Relaxed point defects in TiN (Fm-3m)

Each is one defect in a periodic cell, named by the atoms that it adds and removes. Nearby atoms may have rearranged, and its site needn't be the most stable one. Unless it was free, the lattice is the bulk crystal's, which may come from another functional.

One N vacancy (N35Ti36), relaxed in r2SCANh:
71
Lattice="0 -4.2197 8.4395 8.4395 0 4.2197 -4.2197 8.4395 0" pbc="T T T"
Ti 2.102 -0.069 2.109
N 0.006 0.005 2.104
N 4.215 0.002 2.113
Ti -0.069 2.109 2.117
Ti -2.109 4.231 2.103
N 0.005 4.218 2.106
N -2.112 6.327 2.117
Ti 0 6.33 2.11
Ti 0.024 0 4.21
N 2.113 0.005 4.218
Ti 4.2 0.019 4.2
N 6.324 -0.005 4.225
Ti -2.097 2.116 4.224
N 0.005 2.104 4.214
N 4.218 2.106 4.215
Ti 6.33 2.11 4.22
N -2.105 4.22 4.225
Ti 0 4.21 4.195
N 2.104 4.214 4.214
Ti 4.21 4.195 4.219
Ti -2.103 6.33 4.231
N 0.006 6.335 4.225
Ti 2.119 6.312 4.222
N 4.22 6.33 4.22
Ti 2.109 2.117 4.288
Ti -0.011 -2.103 6.33
N 2.102 -2.112 6.327
Ti 4.222 -2.119 6.348
N -0.005 0.006 6.335
Ti 2.11 0 6.33
N 4.225 -0.006 6.324
Ti 6.348 -0.002 6.339
N -2.11 2.11 6.329
Ti -0.002 2.119 6.312
N 2.117 2.112 6.332
Ti 4.231 2.103 6.329
N 6.327 2.117 6.332
Ti -2.116 4.215 6.343
N 0 4.22 6.33
Ti 2.116 4.224 6.316
N 4.22 4.225 6.325
N 2.11 6.329 6.33
Ti 4.215 6.343 6.336
Ti 0.01 -4.195 8.44
N 0.002 -2.106 8.444
Ti 2.111 -2.117 8.371
N 4.214 -2.104 8.445
Ti 6.316 -2.116 8.435
N 8.434 -2.105 8.439
N -2.105 0.005 8.434
N 2.106 -0.005 8.441
Ti 4.195 0 8.45
N 6.33 0 8.439
Ti -2.119 2.128 8.438
N -0.006 2.105 8.435
Ti 2.103 2.109 8.428
N 4.225 2.105 8.439
N -2.104 4.226 8.445
N 2.105 4.22 8.434
Ti 4.22 4.22 8.439
Ti 0.019 -0.019 8.459
Ti 0 4.23 8.464
Ti 4.288 -2.109 10.542
N 6.332 -2.117 10.547
Ti 6.312 0.002 10.54
N 2.112 2.112 10.542
Ti 4.224 2.097 10.543
N 4.214 -0.005 10.555
Ti 2.117 0.069 10.551
Ti 2.109 4.209 10.556
N 4.22 4.215 10.554
